Relaxed point defects in Ca3Ga2O6 (I4/mmm)

Each is one defect in a periodic cell, named by the atoms that it adds and removes. Nearby atoms may have rearranged, and its site needn't be the most stable one. Unless it was free, the lattice is the bulk crystal's, which may come from another functional.

Sn in place of one Ga atom (Ca27Ga17O54Sn, atomic moments summing to 0.7 μB), loosely relaxed in r2SCAN:
99
Lattice="11.298 0 0 0 11.298 0 5.649 5.649 9.4789" pbc="T T T"
Ca 7.569 3.685 0.012
Ca 3.698 7.571 0.008
Ca 11.297 11.293 0.045
Ca 3.724 3.722 0.109
Ca 11.272 3.743 0.068
Ca 3.739 11.283 0.067
O 7.571 5.659 1.261
O 5.664 7.567 1.279
O 7.544 1.834 1.38
O 1.844 7.547 1.362
O 9.411 7.54 1.394
O 7.539 9.424 1.39
O 11.29 1.903 1.594
O 5.675 3.761 1.603
O 3.763 5.665 1.615
O 11.277 9.409 1.62
O 1.894 11.278 1.556
O 9.423 11.282 1.625
O 9.377 3.751 1.653
O 11.283 5.625 1.662
Ga 5.702 5.695 1.746
O 3.756 9.375 1.672
O 5.62 11.281 1.683
O 3.767 1.899 1.757
O 1.896 3.772 1.856
Ga 9.378 5.68 1.873
Ga 5.679 9.381 1.885
Ga 9.387 9.39 1.907
Ga 5.7 1.869 1.976
Ga 9.389 1.85 1.968
Ga 1.875 5.709 1.991
Ga 1.853 9.386 1.959
Ga 1.852 1.845 2.069
Ca 11.186 3.759 3.416
Ca 3.913 3.878 3.364
Ca 3.707 11.223 3.437
Ca 7.519 3.814 3.459
Ca 3.832 7.515 3.454
Ca 7.53 7.525 3.49
Ca 11.24 7.513 3.476
Ca 7.501 11.232 3.477
Ca 11.266 11.237 3.528
O 5.759 5.748 3.645
O 9.252 5.773 3.723
O 5.802 9.232 3.728
O 13.234 6.003 3.813
O 9.285 9.285 3.752
O 13.14 9.407 3.822
O 9.377 13.174 3.828
O 5.928 13.267 3.808
O 13.037 12.905 3.904
O 3.798 3.829 5.623
O 11.278 4.186 5.615
O 4.217 11.25 5.616
O 7.529 3.982 5.678
O 3.986 7.529 5.679
O 11.101 7.548 5.718
O 7.545 11.104 5.723
O 7.517 7.52 5.768
O 10.953 10.984 5.769
Ca 5.697 9.337 5.945
Ca 5.707 5.702 5.956
Ca 9.337 5.693 5.95
Ca 13.204 5.655 5.996
Ca 9.313 9.311 5.989
Ca 13.041 9.281 6.036
Ca 9.294 13.028 6.039
Ca 5.657 13.185 6.004
Ca 13.277 13.296 6.061
Ga 15.168 11.242 7.438
O 13.275 11.276 7.397
O 11.278 13.279 7.446
Ga 11.245 15.174 7.445
Ga 15.105 7.527 7.527
Ga 7.53 15.102 7.525
Ga 15.103 15.104 7.5
Ga 11.235 7.448 7.572
Ga 7.508 7.513 7.645
Ga 7.45 11.234 7.58
O 13.193 7.479 7.681
Sn 11.265 11.259 7.746
O 7.489 13.191 7.681
O 15.067 13.176 7.791
O 13.177 15.077 7.804
O 7.516 5.643 8.017
O 15.075 5.65 7.975
O 5.641 7.525 8.033
O 15.049 9.401 8.005
O 5.65 15.064 7.963
O 9.402 15.058 8.004
O 11.283 5.655 8.132
O 9.373 7.516 8.06
O 11.321 9.259 8.108
O 7.511 9.376 8.093
O 5.651 11.288 8.126
O 9.263 11.316 8.113
Ca 13.209 5.63 9.44
Ca 5.628 13.206 9.443
Ca 13.232 13.24 9.381

Sn in place of one Ga atom (Ca27Ga17O54Sn, charge +1), loosely relaxed in HSE06:
99
Lattice="11.298 0 0 0 11.298 0 5.649 5.649 9.4789" pbc="T T T"
Ca 0.007 0.006 0.009
Ca 11.3 3.765 0.039
Ca 3.764 11.295 0.019
Ca 3.733 3.708 0.097
Ca 11.304 7.53 0.062
Ca 3.723 7.583 0.13
O 7.527 5.647 1.221
O 7.536 1.858 1.304
O 7.522 9.436 1.306
O 1.886 11.304 1.439
O 9.417 11.29 1.432
O 5.661 3.758 1.539
O 9.394 3.758 1.533
O 5.639 11.306 1.456
O 11.274 1.878 1.62
O 1.877 3.751 1.56
O 11.275 5.656 1.621
O 5.666 7.532 1.647
O 9.388 7.54 1.59
O 3.778 1.887 1.748
O 1.888 7.54 1.721
O 3.78 9.416 1.706
O 11.282 9.41 1.689
O 3.778 5.643 1.812
Ga 5.713 1.862 1.904
Ga 9.371 1.861 1.873
Ga 5.725 5.636 1.931
Ga 9.355 5.635 1.892
Ga 5.711 9.449 1.916
Ga 9.365 9.441 1.901
Ga 1.865 1.86 1.989
Ga 1.867 9.458 2.029
Ga 1.866 5.623 2.058
Ca 3.89 3.752 3.411
Ca 11.213 7.47 3.411
Ca 3.879 7.558 3.39
Ca 3.803 11.283 3.444
Ca 7.543 3.739 3.494
Ca 11.26 3.746 3.452
Ca 7.539 7.548 3.481
Ca 7.542 11.31 3.522
Ca 11.274 11.321 3.465
O 9.244 5.641 3.742
O 9.168 9.454 3.729
O 5.874 13.185 3.74
O 9.226 13.159 3.706
O 5.876 5.59 3.779
O 5.822 9.486 3.76
O 13.067 13.088 3.832
O 13.016 5.546 3.893
O 13.181 9.66 3.862
O 3.891 7.639 5.629
O 3.945 3.616 5.653
O 7.546 3.703 5.747
O 10.996 3.664 5.676
O 7.546 7.557 5.718
O 11.073 7.619 5.65
O 10.755 11.312 5.654
O 4.087 11.378 5.663
O 7.539 11.349 5.779
Ca 9.282 9.352 5.91
Ca 9.265 13.243 5.892
Ca 5.755 5.636 6.01
Ca 9.369 5.621 5.981
Ca 13.318 9.31 6.024
Ca 5.724 9.451 5.989
Ca 5.743 13.161 5.964
Ca 13.414 13.266 5.991
Ca 13.187 5.638 6.092
O 13.196 11.321 7.425
Ga 11.238 7.524 7.483
Ga 15.13 7.538 7.48
Sn 11.21 11.312 7.542
Ga 15.17 11.313 7.497
Ga 11.233 15.047 7.496
Ga 15.141 15.045 7.504
Ga 7.542 7.537 7.574
Ga 7.532 11.308 7.633
Ga 7.544 15.047 7.608
O 13.185 7.522 7.698
O 13.184 15.045 7.659
O 11.312 5.64 7.817
O 15.073 5.642 7.786
O 7.524 5.65 7.836
O 7.552 9.411 7.901
O 15.039 9.444 7.908
O 5.654 7.543 8.016
O 11.323 9.388 8.013
O 7.542 13.185 8.021
O 15.058 13.164 7.997
O 9.414 7.523 8.082
O 5.68 11.289 8.086
O 11.297 13.212 8.112
O 5.663 15.063 8.053
O 9.404 15.072 8.101
O 9.358 11.295 8.292
Ca 13.181 5.647 9.384
Ca 13.216 9.35 9.444
Ca 13.221 13.241 9.462

Sn in place of one Ga atom (Ca27Ga17O54Sn, atomic moments summing to 0.7 μB), relaxed in HSE06:
99
Lattice="11.298 0 0 0 11.298 0 5.649 5.649 9.4789" pbc="T T T"
Ca 7.571 3.69 0.009
Ca 3.702 7.575 0.004
Ca 3.722 3.718 0.106
Ca 11.274 3.739 0.067
Ca 3.734 11.282 0.065
Ca 11.293 11.291 0.053
O 7.569 5.659 1.253
O 5.662 7.566 1.266
O 7.549 1.845 1.373
O 9.413 7.538 1.371
O 1.851 7.553 1.355
O 7.539 9.421 1.371
O 11.284 1.897 1.604
O 5.672 3.764 1.615
O 3.765 5.668 1.63
O 11.272 9.404 1.645
O 1.887 11.274 1.561
O 9.385 3.762 1.66
O 11.286 5.635 1.696
O 3.765 9.383 1.678
O 5.634 11.283 1.714
O 9.413 11.278 1.655
O 3.767 1.891 1.766
Ga 5.71 5.706 1.755
O 1.892 3.771 1.851
Ga 9.371 5.689 1.882
Ga 5.687 9.374 1.894
Ga 9.38 9.38 1.921
Ga 5.707 1.87 1.989
Ga 9.386 1.853 1.984
Ga 1.877 5.717 2.002
Ga 1.854 9.385 1.972
Ga 1.851 1.844 2.088
Ca 11.182 3.771 3.413
Ca 3.921 3.887 3.358
Ca 3.718 11.22 3.434
Ca 7.514 3.816 3.464
Ca 3.831 7.513 3.46
Ca 7.528 7.523 3.512
Ca 11.239 7.509 3.486
Ca 7.503 11.224 3.485
Ca 11.271 11.242 3.538
O 5.77 5.762 3.646
O 9.239 5.79 3.722
O 5.825 9.216 3.726
O 13.242 6.015 3.816
O 9.254 9.256 3.756
O 13.148 9.392 3.827
O 9.362 13.188 3.835
O 5.938 13.278 3.813
O 13.028 12.895 3.913
O 3.816 3.852 5.611
O 11.261 4.214 5.607
O 4.248 11.228 5.608
O 7.532 4.004 5.675
O 4.005 7.537 5.678
O 11.099 7.54 5.72
O 7.537 11.099 5.723
O 7.499 7.498 5.773
O 10.924 10.964 5.765
Ca 5.712 5.705 5.942
Ca 9.33 5.695 5.938
Ca 5.699 9.331 5.932
Ca 13.195 5.659 5.988
Ca 9.303 9.299 5.979
Ca 13.069 9.268 6.037
Ca 9.285 13.05 6.04
Ca 5.663 13.176 5.996
Ca 13.273 13.295 6.063
Ga 15.177 11.238 7.419
O 13.276 11.265 7.363
O 11.271 13.28 7.419
Ga 11.245 15.182 7.428
Ga 15.112 7.521 7.519
Ga 7.522 15.109 7.515
Ga 15.108 15.11 7.476
Ga 11.231 7.445 7.566
Ga 7.503 7.506 7.643
Ga 7.448 11.229 7.574
O 13.198 7.481 7.655
Sn 11.264 11.26 7.723
O 7.489 13.196 7.652
O 15.065 13.174 7.761
O 13.179 15.075 7.78
O 7.508 5.64 8.032
O 15.074 5.648 7.986
O 5.639 7.518 8.05
O 15.052 9.4 7.999
O 5.646 15.063 7.977
O 9.4 15.061 7.992
O 11.291 5.655 8.144
O 9.367 7.506 8.06
O 11.317 9.251 8.114
O 7.505 9.369 8.086
O 5.653 11.293 8.141
O 9.254 11.314 8.125
Ca 13.215 5.629 9.445
Ca 13.235 13.244 9.378
Ca 16.926 13.212 9.445

Sn in place of one Ga atom (Ca27Ga17O54Sn, charge -1), relaxed in HSE06:
99
Lattice="11.298 0 0 0 11.298 0 5.649 5.649 9.4789" pbc="T T T"
Ca 7.523 3.654 0.011
Ca 7.516 7.646 0.021
Ca 7.673 11.3 0.062
Ca 11.258 11.302 0.15
Ca 3.634 11.298 0.167
O 11.267 1.946 1.391
O 5.637 3.708 1.363
O 1.886 3.775 1.393
O 9.379 3.773 1.409
O 1.891 7.52 1.431
O 9.379 7.523 1.425
O 5.633 7.585 1.39
O 11.267 9.352 1.376
O 7.553 5.647 1.477
O 11.283 5.648 1.485
O 7.567 1.805 1.577
O 7.564 9.496 1.571
O 3.779 5.642 1.719
O 3.726 1.858 1.78
Ga 5.686 5.642 1.751
Ga 9.414 5.647 1.836
O 3.725 9.445 1.797
O 1.792 11.3 1.786
Ga 1.869 5.644 1.879
Ga 1.787 1.954 2.001
Ga 9.462 1.95 2.013
Ga 1.783 9.349 2.01
Ga 9.464 9.349 2.013
O 9.519 11.298 1.957
Ga 5.675 1.917 2.062
Ga 5.675 9.387 2.068
O 5.626 11.302 2.12
Ca 3.888 3.859 3.426
Ca 3.903 7.429 3.417
Ca 3.632 11.309 3.449
Ca 7.62 11.291 3.442
Ca 7.561 3.859 3.495
Ca 11.253 3.887 3.532
Ca 7.559 7.434 3.493
Ca 11.255 7.403 3.528
O 5.721 5.638 3.667
O 9.444 5.639 3.695
O 13.039 5.629 3.716
Ca 11.342 11.309 3.698
O 5.782 2.359 3.842
O 5.801 8.951 3.849
O 9.451 9.107 3.841
O 12.864 9.311 3.842
O 12.896 13.298 3.837
O 9.462 13.496 3.839
O 4.502 11.303 5.467
O 3.615 3.936 5.656
O 7.605 4.017 5.718
O 7.582 7.224 5.712
O 3.627 7.355 5.652
O 7.596 11.331 5.674
O 11.295 4.106 5.775
O 11.299 7.166 5.768
O 10.678 11.311 5.83
Ca 9.366 5.642 5.918
Ca 13.207 5.646 5.916
Ca 5.687 5.635 5.951
Ca 13.091 9.063 6.043
Ca 5.793 9.468 6.006
Ca 5.807 13.132 5.996
Ca 13.081 13.535 6.047
Ca 9.394 9.418 6.072
Ca 9.39 13.2 6.074
O 13.237 11.301 6.489
Ga 15.026 11.302 7.147
Ga 7.51 7.448 7.544
Ga 15.068 7.496 7.501
Ga 15.064 15.095 7.504
Ga 11.25 7.326 7.621
Ga 7.551 11.3 7.552
Ga 7.511 15.139 7.558
Ga 11.25 15.273 7.631
O 11.265 9.184 7.689
O 7.602 9.34 7.727
O 11.271 13.416 7.727
O 5.598 14.905 7.75
O 5.601 7.689 7.773
O 14.88 9.509 7.798
Sn 11.461 11.302 7.757
O 14.875 13.086 7.818
O 7.598 13.255 7.789
O 5.704 11.295 7.947
O 13.22 7.424 7.952
O 13.217 15.177 7.954
O 15.201 5.648 8.112
O 9.358 7.376 8.051
O 9.361 15.219 8.058
O 7.333 5.644 8.187
O 9.283 11.295 8.239
O 11.305 5.654 8.5
Ca 5.603 9.458 9.392
Ca 5.607 13.136 9.392
Ca 9.394 9.347 9.462
Ca 9.392 13.243 9.474

One interstitial He atom (Ca27Ga18HeO54), relaxed in r2SCAN with the lattice free:
100
Lattice="-11.3993 0 0 0 -11.2134 0 5.6997 5.6067 9.5241" pbc="T T T"
Ca -7.592 -3.741 0.016
Ca -3.807 -3.741 0.016
Ca -7.592 0.003 0.016
Ca -3.807 0.003 0.016
Ca 0 -3.749 0.085
Ca 0 0.011 0.085
O -9.49 -7.476 1.219
O -5.7 -7.476 1.163
O -1.91 -7.476 1.219
O -7.579 -1.869 1.445
O -3.82 -1.869 1.445
O -7.593 -9.327 1.484
O -3.807 -9.327 1.484
O -7.593 -5.624 1.484
O -3.807 -5.624 1.484
O 0 -9.295 1.681
O 0 -5.656 1.681
O -9.518 -3.755 1.704
O -5.7 -3.77 1.706
O -1.882 -3.755 1.704
O -9.518 0.017 1.704
O -5.7 0.032 1.706
O -1.882 0.017 1.704
Ga -9.456 -9.266 1.911
Ga -5.7 -9.269 1.868
Ga -1.943 -9.266 1.911
Ga -9.456 -5.686 1.911
Ga -5.7 -5.682 1.868
Ga -1.943 -5.686 1.911
Ga -5.7 -1.869 1.953
O 0 -1.869 1.999
Ga -9.446 -1.869 2.087
Ga -1.953 -1.869 2.087
Ca 0 -3.949 3.385
Ca 0 0.211 3.385
Ca 0 -7.476 3.515
Ca -7.551 -3.754 3.466
Ca -3.848 -3.754 3.466
Ca -7.551 0.016 3.466
Ca -3.848 0.016 3.466
Ca -7.568 -7.476 3.56
Ca -3.831 -7.476 3.56
O -5.7 -5.84 3.718
O -5.7 2.102 3.718
O -1.976 -5.827 3.761
O 1.976 -5.827 3.761
O -5.7 -1.869 3.82
O -1.976 2.089 3.761
O 1.976 2.089 3.761
O -9.059 -1.869 3.898
O -2.34 -1.869 3.898
He 0 -1.869 4.714
O 0 -4.17 5.627
O 0 0.432 5.627
O 0 -7.476 5.743
O -7.488 -4.007 5.703
O -3.912 -4.007 5.703
O -7.488 0.269 5.703
O -3.912 0.269 5.703
O -7.459 -7.476 5.805
O -3.94 -7.476 5.805
Ca -5.7 -5.676 5.958
Ca -1.906 -5.677 6.005
Ca 1.906 -5.677 6.005
Ca -5.7 1.938 5.958
Ca -1.906 1.939 6.005
Ca 1.906 1.939 6.005
Ca -5.7 -1.869 6.058
Ca -2.035 -1.869 6.113
Ca 2.035 -1.869 6.113
Ga 0 -3.813 7.446
Ga 0 0.075 7.446
Ga -3.838 -3.822 7.546
Ga 3.838 -3.822 7.546
O 0 -1.869 7.485
Ga -3.838 0.084 7.546
Ga 3.838 0.084 7.546
Ga 0 3.738 7.604
O -3.842 -1.869 7.661
O 3.842 -1.869 7.661
Ga -3.832 3.738 7.666
Ga 3.832 3.738 7.666
O -1.908 -3.721 7.828
O 1.908 -3.721 7.828
O -1.908 -0.017 7.828
O 1.908 -0.017 7.828
O -1.911 3.738 7.819
O 1.911 3.738 7.819
O -5.7 -3.758 8.055
O -5.7 0.02 8.055
O -3.792 -5.621 8.178
O 0 -5.617 8.158
O 3.792 -5.621 8.178
O -3.792 1.884 8.178
O 0 1.88 8.158
O 3.792 1.884 8.178
O -5.7 3.738 8.169
Ca -1.908 -1.869 9.396
Ca 1.908 -1.869 9.396
Ca -5.7 -1.869 9.457

F in place of one O atom (Ca27FGa18O53, charge +1), relaxed in r2SCAN:
99
Lattice="11.298 0 0 0 11.298 0 5.649 5.649 9.4789" pbc="T T T"
Ca 3.742 7.53 0.062
Ca 7.552 7.532 0.063
F 11.297 1.885 1.211
O 11.299 5.636 1.319
O 11.298 9.428 1.314
O 1.812 3.704 1.45
O 9.49 3.709 1.458
O 5.647 3.759 1.45
O 5.648 11.303 1.451
O 1.81 11.361 1.453
O 9.491 11.357 1.464
O 7.51 1.883 1.64
O 3.734 5.633 1.643
O 1.85 7.531 1.645
O 9.441 7.531 1.627
O 3.732 9.429 1.644
O 3.789 1.882 1.691
O 7.562 5.63 1.658
O 7.564 9.432 1.656
O 5.648 7.531 1.791
Ga 1.948 1.884 1.929
Ga 9.345 1.885 1.925
Ga 1.822 5.607 1.913
Ga 9.472 5.608 1.915
Ga 1.82 9.454 1.912
Ga 9.475 9.453 1.913
Ga 5.652 1.884 1.962
Ga 5.647 5.609 1.988
Ga 5.648 9.452 1.986
Ca 3.655 7.53 3.389
Ca 7.648 7.532 3.388
Ca 3.781 3.796 3.474
Ca 7.493 3.776 3.478
Ca 11.289 3.762 3.547
Ca 11.293 7.533 3.48
Ca 3.784 11.269 3.47
Ca 7.488 11.287 3.475
Ca 11.295 11.303 3.547
O 9.662 13.182 3.723
O 12.903 13.185 3.723
O 5.638 5.382 3.833
O 9.574 5.599 3.768
O 13.046 5.562 3.767
O 9.577 9.465 3.767
O 13.047 9.503 3.767
O 5.637 9.681 3.832
O 5.692 13.183 3.822
O 3.715 7.533 5.626
O 7.574 7.526 5.628
O 3.521 3.664 5.668
O 7.79 3.698 5.669
O 11.315 7.525 5.698
O 3.52 11.4 5.665
O 7.793 11.367 5.664
O 11.295 3.684 5.773
O 11.296 11.379 5.773
Ca 9.455 5.591 6.018
Ca 13.132 5.601 6.017
Ca 5.647 5.697 6.046
Ca 5.649 9.369 6.045
Ca 9.454 9.472 6.017
Ca 13.131 9.463 6.016
Ca 9.467 13.182 5.972
Ca 13.115 13.181 5.968
Ca 5.621 13.184 6.054
Ga 7.573 7.531 7.487
Ga 11.297 7.53 7.548
Ga 15.015 7.532 7.485
Ga 7.582 11.322 7.503
Ga 15.007 11.326 7.506
Ga 7.582 15.039 7.508
Ga 15.011 15.038 7.509
Ga 11.294 11.328 7.631
Ga 11.294 15.031 7.632
O 5.648 11.29 7.662
O 5.649 15.074 7.662
O 7.535 5.64 7.844
O 15.054 5.636 7.836
O 5.642 7.533 7.817
O 7.535 9.424 7.84
O 15.054 9.429 7.831
O 11.297 5.641 7.877
O 11.296 9.422 7.872
O 9.418 7.532 8.015
O 13.176 7.531 8.018
O 7.509 13.18 8.003
O 15.086 13.181 8.009
O 9.419 11.304 8.068
O 13.171 11.31 8.068
O 11.294 13.181 8.111
O 9.419 15.057 8.071
O 13.172 15.053 8.066
Ca 5.645 5.603 9.323
Ca 5.645 9.463 9.321
Ca 5.647 13.18 9.444
Ca 9.414 5.649 9.475
Ca 13.181 5.649 9.474
Ca 9.413 9.415 9.473
Ca 13.181 9.415 9.473

F in place of one O atom (Ca27FGa18O53, charge -1), loosely relaxed in r2SCAN:
99
Lattice="11.298 0 0 0 11.298 0 5.649 5.649 9.4789" pbc="T T T"
Ca 3.725 3.75 0
Ca 3.744 7.52 0.024
Ca 11.306 7.566 0.042
Ca 11.292 11.288 0.041
Ca 3.758 11.309 0.093
O 7.567 1.891 1.404
O 5.64 3.678 1.421
O 9.458 3.774 1.423
O 7.608 5.634 1.449
O 7.562 9.422 1.363
O 1.852 3.738 1.485
Ga 5.685 5.633 1.5
O 9.415 7.523 1.495
O 5.639 7.61 1.512
O 11.278 1.848 1.59
O 3.709 5.628 1.551
O 1.906 7.564 1.59
O 11.267 9.429 1.578
O 1.876 11.284 1.626
O 5.665 11.303 1.631
O 3.751 1.876 1.708
O 11.316 5.684 1.712
O 9.391 11.304 1.776
Ga 5.701 1.884 1.931
Ga 9.423 5.642 1.902
O 3.774 9.446 1.933
Ga 1.857 1.896 2.015
Ga 9.391 1.927 1.956
Ga 1.875 5.635 1.975
Ga 5.715 9.426 1.993
Ga 9.376 9.387 1.959
Ga 1.862 9.409 2.077
Ca 3.905 3.885 3.396
Ca 3.905 7.341 3.362
Ca 11.297 11.296 3.356
Ca 3.774 11.383 3.438
Ca 7.515 3.846 3.451
Ca 11.211 3.762 3.491
Ca 7.524 7.446 3.451
Ca 11.21 7.586 3.486
Ca 7.526 11.297 3.495
O 5.685 5.609 3.562
O 9.301 5.603 3.757
O 13.347 5.566 3.814
O 9.362 9.254 3.826
O 6.017 9.38 3.816
O 5.798 13.257 3.779
O 9.352 13.403 3.806
O 12.859 9.498 3.916
O 13.045 13.12 3.876
F 10.859 11.373 5.545
O 3.931 7.485 5.637
O 4.09 11.283 5.635
O 3.936 3.811 5.658
O 7.529 3.861 5.739
O 11.189 3.946 5.705
O 11.24 7.241 5.678
O 7.477 7.289 5.7
O 7.533 11.421 5.71
Ca 5.689 5.623 5.885
Ca 9.382 5.643 5.971
Ca 13.116 5.634 6.012
Ca 5.668 9.371 5.998
Ca 5.695 13.228 5.992
Ca 13.197 9.379 6.132
Ca 9.413 9.527 6.11
Ca 9.379 13.167 6.074
Ca 13.125 13.219 6.136
Ga 7.52 7.473 7.546
Ga 11.266 7.482 7.518
Ga 15.112 7.49 7.501
Ga 15.134 11.306 7.473
Ga 15.105 15.088 7.515
O 11.298 9.394 7.616
Ga 7.484 11.324 7.566
O 13.216 11.298 7.573
Ga 7.533 15.107 7.605
Ga 11.253 15.113 7.562
O 11.275 13.202 7.708
O 13.197 7.534 7.791
O 7.49 9.386 7.757
O 15.089 9.404 7.84
O 13.181 15.065 7.77
O 9.332 11.273 7.948
O 7.531 13.221 7.94
O 15.068 13.192 7.886
O 15.046 5.643 8.027
O 5.652 7.5 8.016
O 9.401 7.545 8.009
O 5.655 15.08 7.998
O 7.557 5.648 8.095
O 11.302 5.658 8.116
O 5.658 11.312 8.118
O 9.413 15.07 8.115
Ga 11.301 11.293 8.263
Ca 13.208 9.4 9.412
Ca 13.197 13.193 9.434
Ca 13.202 5.655 9.477
Ca 5.656 9.381 9.469

F in place of one O atom (Ca27FGa18O53, charge +1), relaxed in HSE06:
99
Lattice="11.298 0 0 0 11.298 0 5.649 5.649 9.4789" pbc="T T T"
Ca 11.282 3.786 0.015
Ca 11.285 7.516 0.025
Ca 7.525 11.3 0.034
Ca 3.755 11.296 0.076
Ca 11.309 11.298 0.081
O 7.528 5.646 1.169
O 5.67 3.758 1.391
O 9.399 3.765 1.445
O 5.674 7.537 1.426
O 7.537 1.838 1.508
O 1.878 3.779 1.47
O 3.796 5.651 1.505
O 1.876 7.521 1.523
O 9.398 7.528 1.473
O 7.539 9.463 1.503
O 3.768 1.9 1.551
O 3.769 9.395 1.568
O 11.292 1.882 1.657
O 11.276 5.646 1.746
O 11.288 9.418 1.656
O 1.882 11.3 1.655
Ga 5.703 5.642 1.801
O 5.619 11.298 1.817
Ga 1.902 5.644 1.946
Ga 9.34 5.643 1.867
O 9.438 11.3 1.892
Ga 1.9 1.932 1.982
Ga 5.653 1.927 1.959
Ga 9.392 1.924 2.016
Ga 1.9 9.374 1.997
Ga 5.656 9.376 1.971
Ga 9.39 9.378 2.021
Ca 11.394 11.299 3.322
Ca 11.218 7.506 3.447
Ca 7.489 11.293 3.435
Ca 3.838 3.839 3.47
Ca 7.517 3.784 3.526
Ca 11.222 3.791 3.456
Ca 3.851 7.441 3.457
Ca 7.516 7.504 3.525
Ca 3.727 11.308 3.456
O 5.731 5.635 3.671
O 9.193 5.637 3.721
O 13.371 5.632 3.776
O 5.734 9.17 3.799
O 13.202 13.174 3.839
O 5.702 13.447 3.787
O 9.351 13.478 3.845
O 9.333 9.14 3.854
O 13.179 9.456 3.851
F 10.808 11.311 5.539
O 4.269 11.301 5.6
O 3.819 3.885 5.736
O 11.341 3.951 5.693
O 11.331 7.331 5.685
O 3.827 7.415 5.728
O 7.552 11.355 5.681
O 7.477 3.879 5.762
O 7.476 7.368 5.753
Ca 5.687 5.64 5.938
Ca 9.356 5.647 5.971
Ca 13.194 5.644 5.976
Ca 5.657 9.397 6.01
Ca 5.679 13.191 5.997
Ca 13.245 9.187 6.068
Ca 9.288 9.356 6.074
Ca 9.266 13.243 6.061
Ca 13.243 13.421 6.068
O 13.148 11.301 7.117
Ga 15.099 11.303 7.381
Ga 11.281 7.462 7.528
Ga 7.502 11.307 7.539
Ga 11.304 11.301 7.483
Ga 11.282 15.13 7.537
Ga 7.502 7.488 7.596
Ga 15.104 7.478 7.583
Ga 7.504 15.1 7.61
Ga 15.103 15.115 7.59
O 7.533 9.408 7.824
O 11.345 9.428 7.751
O 15.006 9.439 7.842
O 11.348 13.165 7.783
O 13.186 7.487 7.882
O 9.412 7.557 7.901
O 9.439 11.294 7.908
O 7.542 13.194 7.904
O 14.999 13.16 7.86
O 9.419 15.044 7.905
O 13.185 15.115 7.892
O 5.64 15.038 8.047
O 7.531 5.645 8.114
O 5.643 7.559 8.051
O 5.661 11.302 8.078
O 11.268 5.652 8.16
O 15.09 5.652 8.162
Ca 13.199 9.315 9.448
Ca 9.412 9.421 9.458
Ca 9.414 13.176 9.468
Ca 13.197 13.282 9.458

F in place of one O atom (Ca27FGa18O53, atomic moments summing to 0.6 μB), relaxed in HSE06:
99
Lattice="11.298 0 0 0 11.298 0 5.649 5.649 9.4789" pbc="T T T"
Ca 11.285 3.766 0.009
Ca 11.29 7.534 0.027
Ca 7.55 11.3 0.037
Ca 3.732 11.3 0.065
Ca 11.3 11.3 0.083
O 7.574 5.647 1.3
O 5.661 3.727 1.358
O 9.416 3.763 1.435
O 5.662 7.562 1.409
O 7.545 1.847 1.509
O 1.876 3.763 1.454
O 3.761 5.649 1.463
O 1.874 7.532 1.533
O 9.417 7.529 1.477
O 7.544 9.452 1.5
O 3.764 1.886 1.553
O 3.765 9.41 1.56
O 11.29 1.877 1.673
Ga 5.684 5.638 1.683
O 11.287 9.424 1.674
O 1.876 11.3 1.657
O 11.296 5.643 1.752
O 5.63 11.3 1.85
Ga 1.907 5.639 1.936
Ga 9.377 5.64 1.888
O 9.429 11.301 1.888
Ga 1.896 1.926 1.987
Ga 5.655 1.921 1.953
Ga 9.395 1.93 2.024
Ga 1.898 9.381 2.008
Ga 5.657 9.383 1.966
Ga 9.39 9.375 2.03
Ca 3.868 7.417 3.434
Ca 7.498 11.294 3.441
Ca 11.388 11.306 3.35
Ca 7.503 3.811 3.505
Ca 11.224 3.793 3.469
Ca 3.863 3.852 3.453
Ca 7.505 7.482 3.498
Ca 11.225 7.5 3.455
Ca 3.716 11.314 3.458
O 5.68 5.633 3.597
O 9.246 5.629 3.738
O 13.4 5.609 3.763
O 5.727 9.15 3.792
O 13.194 13.165 3.848
O 5.703 13.461 3.778
O 9.339 9.144 3.867
O 13.173 9.483 3.862
O 9.35 13.477 3.857
O 4.269 11.306 5.604
F 10.853 11.32 5.552
O 3.836 3.881 5.725
O 7.411 3.921 5.741
O 11.372 4.011 5.683
O 7.416 7.303 5.726
O 11.359 7.256 5.67
O 3.844 7.405 5.712
O 7.503 11.373 5.669
Ca 5.662 5.634 5.892
Ca 9.349 5.644 5.965
Ca 13.214 5.644 5.955
Ca 5.659 9.385 5.993
Ca 5.682 13.212 5.979
Ca 13.203 9.231 6.091
Ca 9.358 9.444 6.106
Ca 9.341 13.174 6.098
Ca 13.192 13.377 6.092
O 13.173 11.302 7.212
Ga 15.112 11.307 7.392
Ga 11.284 7.436 7.511
Ga 7.476 11.31 7.529
Ga 11.284 15.161 7.526
Ga 7.489 7.474 7.563
Ga 15.103 7.481 7.569
O 11.303 9.363 7.642
Ga 7.489 15.114 7.587
Ga 15.103 15.108 7.581
O 11.303 13.236 7.693
O 7.522 9.39 7.775
O 15.024 9.434 7.827
Ga 11.341 11.301 7.821
O 9.396 7.517 7.866
O 13.197 7.499 7.888
O 9.377 11.293 7.87
O 7.536 13.214 7.886
O 15.014 13.164 7.865
O 9.4 15.092 7.863
O 13.197 15.105 7.895
O 7.503 5.647 8.134
O 15.088 5.651 8.142
O 5.635 7.557 8.064
O 5.661 11.302 8.112
O 5.631 15.041 8.072
O 11.286 5.654 8.212
Ca 13.197 9.348 9.442
Ca 9.408 9.413 9.434
Ca 9.411 13.183 9.448
Ca 13.191 13.249 9.456
